Relaxed structures: Pm-3m Ti3AlN(111) on R-3 MgPdF6(0001)

3 cells of Ti3AlN(111) on 4 of MgPdF6(0001), with [1-21] along [1-210]; the film is strained by −3.5% and −3.5% in the plane and +3.4% along its normal. The learned potential PET-MAD placed the film on the substrate, for up to three pairs of terminations. DFT then relaxed up to 6 Å on each side of the interface, with the rest of the substrate held and the rest of the film rigid, and the same atoms of each slab alone.

The interface (15 Al, 96 F, 16 Mg, 15 N, 16 Pd and 45 Ti atoms), relaxed in r2SCAN+rVV10:
203
Lattice="-9.718 0 0 4.859 -8.416 0 0 0 43.2" pbc="T T F"
F -4.111 -6.977 7.326
F 0.881 -6.87 7.318
F 3.22 -5.705 7.337
F -1.444 -5.635 7.292
F -4.259 -4.332 7.263
F -6.54 -2.769 7.326
F -1.549 -2.662 7.318
F 0.79 -1.497 7.337
F -3.874 -1.427 7.292
F -6.688 -0.124 7.263
F 0.851 -4.22 7.374
F -1.579 -0.012 7.374
Mg -2.387 -6.982 8.25
Mg -4.817 -2.774 8.25
Pd -4.995 -5.688 8.393
Pd 0.128 -5.561 8.397
Pd -7.424 -1.48 8.393
Pd -2.302 -1.353 8.397
F -3.264 -8.402 9.471
F -0.806 -7.052 9.455
F -3.267 -5.647 9.464
F -5.694 -4.194 9.471
F -3.236 -2.844 9.455
F -5.697 -1.438 9.464
F -5.659 -7.003 9.611
F 1.633 -5.569 9.586
F -0.815 -4.3 9.58
F -8.089 -2.795 9.611
F -0.796 -1.361 9.586
F -3.245 -0.092 9.58
Mg 0.036 -8.408 10.718
Mg -2.394 -4.2 10.718
Mg 2.404 -4.216 10.757
Mg -0.026 -0.008 10.757
F -1.609 -8.336 11.854
F 3.25 -8.336 11.854
F -3.986 -7.062 11.854
F 0.873 -7.062 11.854
F -1.694 -5.641 11.854
F 3.165 -5.641 11.854
F -4.039 -4.128 11.854
F 0.82 -4.128 11.854
F -6.415 -2.854 11.854
F -1.556 -2.854 11.854
F -4.123 -1.433 11.854
F 0.736 -1.433 11.854
Pd -2.429 -7.013 12.97
Pd 2.429 -7.013 12.97
Pd -4.859 -2.805 12.97
Pd 0 -2.805 12.97
F -3.165 -8.385 14.085
F 1.694 -8.385 14.085
F -0.874 -6.965 14.085
F 3.986 -6.965 14.085
F -3.25 -5.69 14.085
F 1.609 -5.69 14.085
F -5.595 -4.177 14.085
F -0.736 -4.177 14.085
F -3.303 -2.756 14.085
F 1.556 -2.756 14.085
F -5.679 -1.482 14.085
F -0.82 -1.482 14.085
Mg -4.859 -5.611 15.223
Mg 0 -5.611 15.223
Mg -7.288 -1.403 15.223
Mg -2.429 -1.403 15.223
F -4.123 -7.044 16.361
F 0.736 -7.044 16.361
F -6.468 -5.531 16.361
F -1.609 -5.531 16.361
F -3.986 -4.257 16.361
F 0.874 -4.257 16.361
F -6.553 -2.836 16.361
F -1.694 -2.836 16.361
F -8.898 -1.323 16.361
F -4.039 -1.323 16.361
F -6.415 -0.049 16.361
F -1.556 -0.049 16.361
Pd -2.429 -4.208 17.477
Pd 2.429 -4.208 17.477
Pd -4.859 0 17.477
Pd 0 0 17.477
F 1.559 -5.568 18.536
F -7.991 -2.74 18.522
F -5.732 -4.191 18.611
F -0.863 -4.217 18.623
F -5.589 -1.357 18.65
F -8.111 -0.016 18.573
F 1.542 -8.402 18.702
F 4.034 -7.092 18.666
F -0.745 -7.035 18.654
F -3.15 -5.59 18.733
F -3.24 -2.931 18.739
F -0.749 -1.341 18.721
Mg 0.141 -2.865 19.519
Mg -2.374 -7.093 19.639
Mg 2.289 -6.904 19.673
Mg -4.953 -2.835 19.787
F 1.116 -4.047 20.689
F 2.938 -5.381 20.861
F -1.173 -8.383 20.953
F -3.721 -7.774 20.995
F -4.329 -4.35 21.039
F 3.331 -7.894 21.107
Pd -5.154 -6.312 21.118
Pd -0.278 -5.321 21.11
F -6.456 -2.677 21.052
Pd -1.863 -1.535 21.095
Pd -7.627 -1.118 21.143
F 0.943 -7.051 21.176
F -1.514 -3.643 21.154
F 0.247 -1.857 21.232
F -4.012 -1.663 21.215
F -2.148 -6.098 21.4
Mg -2.875 -4.488 22.154
Mg -4.591 -0.118 22.204
F -0.767 -7.09 23.537
F -2.941 -0.192 23.512
F -5.677 -1.759 23.583
F 1.733 -5.76 23.746
F -3.106 -3.156 23.672
F -8.071 -0.163 23.749
F -3.142 -5.707 23.784
F -5.5 -7.093 23.905
F -5.485 -4.509 23.903
F -0.748 -4.324 23.874
F 1.578 -3 23.88
F -0.677 -1.692 23.898
Ti -2.255 -7.265 25.05
Ti 2.448 -7.238 25.073
Ti 0.107 -5.903 25.06
Ti 2.499 -4.422 25.141
Al 0.096 -2.989 25.066
Ti -4.782 -2.897 25.08
Ti -7.136 -1.555 25.073
Ti -2.42 -1.543 25.063
Al -4.811 -5.796 25.164
Ti -9.605 -0.186 25.16
Ti -2.323 -4.423 25.26
Al -4.764 -0.175 25.603
N 1.662 -5.859 26.338
N -3.201 -2.897 26.326
N -7.926 -0.17 26.331
Ti -3.99 -7.143 27.48
Al -1.529 -5.794 27.53
Ti -6.405 -5.731 27.54
Ti 0.87 -4.334 27.471
Al -6.4 -2.966 27.492
Ti -1.538 -2.97 27.528
Ti 0.86 -1.54 27.529
Al -1.546 -0.16 27.49
Ti -3.953 -4.362 27.562
Ti 0.917 -7.127 27.727
Ti -3.944 -1.607 27.712
Ti -6.445 -0.172 27.71
N -4.779 -5.782 28.765
N 0.082 -2.971 28.755
N -4.779 -0.166 28.851
Ti 4.094 -7.191 29.98
Ti -3.159 -5.815 30.004
Al 1.711 -5.756 30.047
Ti -5.561 -4.373 30.019
Ti -0.711 -4.403 29.986
Ti -8.003 -2.957 29.979
Al -3.145 -2.998 30.044
Ti -0.756 -1.587 30
Al -8.046 -0.174 30.04
Ti -0.726 -7.199 30.091
Ti -5.58 -1.566 30.087
Ti -3.179 -0.167 30.092
N -1.544 -5.787 31.27
N -6.403 -2.981 31.27
N -1.544 -0.176 31.27
Ti -2.353 -7.189 32.498
Ti 2.508 -7.184 32.492
Al -4.781 -5.784 32.476
Ti 0.082 -5.783 32.491
Ti -2.351 -4.378 32.492
Ti 2.506 -4.384 32.498
Ti -4.777 -2.977 32.491
Al 0.078 -2.978 32.476
Ti -7.21 -1.573 32.492
Ti -2.353 -1.578 32.498
Al -4.781 -0.173 32.476
Ti 0.082 -0.172 32.491
N 1.697 -5.786 33.748
N -3.162 -2.981 33.748
N -8.021 -0.176 33.748
Al -1.543 -5.783 34.829
Al -6.402 -2.977 34.829
Al -1.543 -0.172 34.829
Ti -3.971 -7.19 35.019
Ti 0.888 -7.181 35.027
Ti 3.309 -5.782 35.03
Ti -3.971 -4.375 35.027
Ti 0.888 -4.385 35.019
Ti -1.55 -2.977 35.03
Ti -3.971 -1.579 35.019
Ti 0.888 -1.57 35.027
Ti -6.409 -0.171 35.03
N -4.782 -5.785 35.991
N 0.077 -2.979 35.991
N -4.782 -0.174 35.991

The strained slab of Pm-3m Ti3AlN(111) alone (15 Al, 15 N and 45 Ti atoms), relaxed in r2SCAN+rVV10:
75
Lattice="-9.718 0 0 4.859 -8.416 0 0 0 24" pbc="T T F"
Al -4.756 -5.76 6.444
Al 0.102 -2.954 6.444
Al -4.756 -0.149 6.444
Ti -2.324 -7.16 6.65
Ti 2.535 -7.166 6.635
Ti 0.098 -5.76 6.631
Ti -7.183 -4.354 6.65
Ti -2.324 -4.361 6.635
Ti -4.761 -2.955 6.631
Ti -7.183 -1.556 6.635
Ti -2.324 -1.549 6.65
Ti -9.62 -0.149 6.631
N 1.716 -5.768 7.813
N -3.143 -2.962 7.813
N -8.002 -0.157 7.813
Al -1.525 -5.771 8.991
Al -6.384 -2.965 8.991
Al -1.525 -0.16 8.991
Ti -3.954 -7.176 9.053
Ti 0.908 -7.167 9.056
Ti 3.33 -5.772 9.055
Ti -3.951 -4.362 9.056
Ti 0.905 -4.371 9.053
Ti -1.529 -2.967 9.055
Ti -8.81 -1.557 9.056
Ti -3.954 -1.566 9.053
Ti -6.388 -0.162 9.055
N -4.766 -5.773 10.264
N 0.093 -2.968 10.264
N -4.766 -0.163 10.264
Ti -0.719 -7.186 11.507
Ti 4.137 -7.189 11.498
Ti -3.151 -5.782 11.504
Al 1.71 -5.78 11.505
Ti -5.578 -4.38 11.507
Ti -0.722 -4.384 11.498
Al -3.149 -2.975 11.505
Ti 1.708 -2.977 11.504
Ti -5.581 -1.578 11.498
Ti -0.719 -1.575 11.507
Al -8.008 -0.169 11.505
Ti -3.151 -0.171 11.504
N -1.535 -5.787 12.742
N -6.394 -2.982 12.742
N -1.535 -0.176 12.742
Al -4.771 -5.784 13.949
Al 0.088 -2.979 13.949
Al -4.771 -0.173 13.949
Ti -2.344 -7.189 13.971
Ti 2.517 -7.184 13.964
Ti 0.091 -5.783 13.964
Ti -2.342 -4.378 13.964
Ti 2.515 -4.384 13.971
Ti -4.768 -2.978 13.964
Ti -7.201 -1.573 13.964
Ti -2.344 -1.579 13.971
Ti 0.091 -0.172 13.964
N 1.707 -5.787 15.22
N -3.152 -2.981 15.22
N -8.011 -0.176 15.22
Al -1.533 -5.783 16.302
Al -6.392 -2.978 16.302
Al -1.533 -0.172 16.302
Ti -3.961 -7.191 16.492
Ti 0.897 -7.181 16.499
Ti 3.318 -5.782 16.502
Ti -3.962 -4.376 16.499
Ti 0.898 -4.385 16.492
Ti -1.541 -2.977 16.502
Ti -3.962 -1.58 16.492
Ti 0.897 -1.57 16.499
Ti -6.4 -0.172 16.502
N -4.772 -5.785 17.463
N 0.086 -2.98 17.463
N -4.772 -0.174 17.463
